Relaxed point defects in ZrAu2K2Te4 (C222)

Each is one defect in a periodic cell, named by the atoms that it adds and removes. Nearby atoms may have rearranged, and its site needn't be the most stable one. Unless it was free, the lattice is the bulk crystal's, which may come from another functional.

One interstitial H atom (Au12HK12Te24Zr6, charge +1), loosely relaxed in r2SCAN+rVV10:
55
Lattice="0 0 -12.5877 9.446 -7.2674 -6.2939 -9.446 -7.2674 -6.2939" pbc="T T T"
Te 1.694 -12.905 -23.619
Au -0.128 -14.424 -22.08
K -4.738 -10.877 -20.472
Te -1.621 -12.832 -20.351
K 1.587 -10.848 -20.448
Au 6.319 -7.368 -18.853
Au -6.274 -7.321 -18.923
Zr 3.185 -7.266 -18.875
Zr -0.014 -14.497 -18.824
Zr -9.416 -7.288 -18.847
Te 1.571 -12.871 -17.265
K 4.682 -10.919 -17.307
K -1.556 -10.828 -17.255
Te -4.71 -8.941 -17.317
Te 1.575 -8.898 -17.313
Te -1.571 -5.621 -17.31
Te 4.796 -5.65 -17.293
H 8.311 -6.516 -16.831
Au -0.004 -14.519 -15.687
Au -3.17 -7.266 -15.744
Au 3.154 -7.26 -15.735
K -4.7 -10.91 -14.164
K 1.575 -10.859 -14.166
Te -1.572 -8.893 -14.163
Te 4.737 -8.926 -14.172
Te -4.738 -5.598 -14.184
Te 1.577 -5.625 -14.16
K -1.565 -3.702 -14.225
Te -1.574 -12.911 -14.083
Zr 3.17 -7.267 -12.59
Au 6.294 -7.319 -12.563
Au -6.334 -7.218 -12.628
Zr -3.166 -7.247 -12.608
Au -0.014 -7.242 -12.574
Te -4.782 -8.898 -11.064
K -1.551 -10.77 -11.016
K 4.771 -10.85 -11.02
Te 1.573 -8.905 -11.018
Te -1.591 -5.604 -11
Te 4.753 -5.628 -11.005
K 1.622 -3.727 -11.017
Te -1.532 -1.844 -11.049
Au -3.194 -7.285 -9.457
Au 3.154 -7.264 -9.438
Te 1.495 -1.501 -7.99
Te -1.567 -8.902 -7.888
Te 4.728 -8.938 -7.876
Te -4.742 -5.624 -7.868
Te 1.601 -5.595 -7.851
K -1.567 -3.673 -7.831
Zr -3.141 -7.266 -6.299
Au 0.007 -7.256 -6.307
K 1.595 -3.69 -4.716
Te -1.549 -1.656 -4.69
Te 1.561 -1.678 -1.572

One interstitial H atom (Au12HK12Te24Zr6, charge -1), loosely relaxed in r2SCAN+rVV10:
55
Lattice="0 0 -12.5877 9.446 -7.2674 -6.2939 -9.446 -7.2674 -6.2939" pbc="T T T"
Te 1.688 -12.858 -23.471
Te -1.584 -12.904 -20.482
K 1.596 -10.93 -20.433
Zr -3.124 -7.282 -18.863
Au 0.009 -7.275 -18.884
Zr 3.166 -7.27 -18.875
Au 6.377 -7.287 -18.891
Au -6.245 -7.377 -18.81
Te 1.557 -12.925 -17.304
K -1.557 -10.949 -17.331
Te -4.663 -8.962 -17.262
Te 1.575 -8.939 -17.32
Te -1.548 -5.614 -17.303
Te 4.737 -5.641 -17.292
Au 3.126 -7.275 -15.734
Au -3.128 -7.248 -15.719
Te -1.724 -12.87 -14.277
K 1.554 -10.864 -14.153
Te -1.567 -8.933 -14.162
Te 4.703 -8.932 -14.155
Te 1.553 -5.633 -14.157
K 4.695 -3.615 -14.164
Te -4.699 -5.609 -14.133
K -1.545 -3.531 -14.128
H 1.166 -13.233 -13.771
Zr 0.091 -14.292 -12.683
Au -6.302 -7.278 -12.602
Zr -3.125 -7.277 -12.576
Au 0.001 -7.292 -12.574
Zr 3.136 -7.277 -12.579
Au 6.277 -7.247 -12.612
K 1.559 -3.534 -11.056
K -1.559 -10.942 -11.028
Te -4.719 -8.928 -11.02
Te 1.571 -8.933 -10.996
Te -1.553 -5.629 -11.001
Te 4.705 -5.611 -11.021
K -4.682 -3.608 -10.989
Te -1.577 -1.701 -11.032
Au -0.004 -0.022 -9.556
Au -3.151 -7.27 -9.433
Au 3.139 -7.269 -9.432
Te -1.562 -8.934 -7.868
Te 4.723 -8.924 -7.863
Te 1.577 -5.611 -7.854
K -1.584 -3.622 -7.923
K 4.712 -3.64 -7.853
Te 1.571 -1.655 -7.887
Te -4.731 -5.655 -7.833
Zr -0.01 -0.014 -6.321
Te -1.627 -1.7 -4.795
K -4.716 -3.655 -4.714
K 1.59 -3.597 -4.693
Au -0.084 -0.105 -3.213
Te 1.571 -1.668 -1.576
